Relaxed point defects in LaAsCa4Te4 (I4/m)

Each is one defect in a periodic cell, named by the atoms that it adds and removes. Nearby atoms may have rearranged, and its site needn't be the most stable one. Unless it was free, the lattice is the bulk crystal's, which may come from another functional.

One Te vacancy (As6Ca24La6Te23, net moment 1 μB), relaxed in r2SCAN+rVV10:
59
Lattice="0 -10.0106 0 10.0106 0 0 0 0 18.8217" pbc="T T T"
La 9.977 -10.005 0
Ca 6.066 -7.803 0
Te 9.106 -6.934 0
Ca 2.174 -5.894 0
As 5.022 -5.06 0
Ca 7.848 -4.035 0
Te 0.993 -3.01 0
Ca 4.092 -2.306 0
Te 6.936 -0.934 0
As 0.022 -9.999 3.098
Te 5.934 -8.081 3.099
Ca 9.042 -7.181 3.141
Te 1.954 -5.989 3.109
Te 8.069 -4.043 3.127
Ca 0.969 -2.821 3.14
Te 4.042 -1.923 3.092
Ca 7.193 -0.971 3.143
Ca 2.819 -9.041 3.184
La 5.011 -5.008 3.167
Te 3.053 -9.051 6.275
Ca 5.965 -7.835 6.273
Te 9.037 -6.956 6.264
Ca 2.167 -5.973 6.274
As 4.996 -5.004 6.26
Ca 7.83 -4.038 6.276
Te 0.957 -3.061 6.264
Ca 4.03 -2.176 6.269
Te 6.945 -0.959 6.264
La 10.001 -0.003 6.297
Ca 2.824 -9.044 9.411
Te 5.957 -8.065 9.411
Ca 9.032 -7.18 9.411
Te 1.938 -5.97 9.411
La 4.997 -5.006 9.411
Te 8.056 -4.045 9.411
Ca 0.962 -2.835 9.411
Te 4.037 -1.947 9.411
Ca 7.169 -0.97 9.411
As 10.004 -0.002 9.411
Te 3.053 -9.051 12.547
Ca 5.965 -7.835 12.549
Ca 2.167 -5.973 12.548
Ca 7.83 -4.038 12.546
La 10.001 -0.003 12.525
Te 9.037 -6.956 12.557
As 4.996 -5.004 12.562
Te 0.957 -3.061 12.558
Ca 4.03 -2.176 12.553
Te 6.945 -0.959 12.558
Ca 2.819 -9.041 15.637
As 0.022 -9.999 15.723
Te 5.934 -8.081 15.723
Ca 9.042 -7.181 15.681
Te 1.954 -5.989 15.712
La 5.011 -5.008 15.655
Te 8.069 -4.043 15.694
Ca 0.969 -2.821 15.682
Te 4.042 -1.923 15.73
Ca 7.193 -0.971 15.678
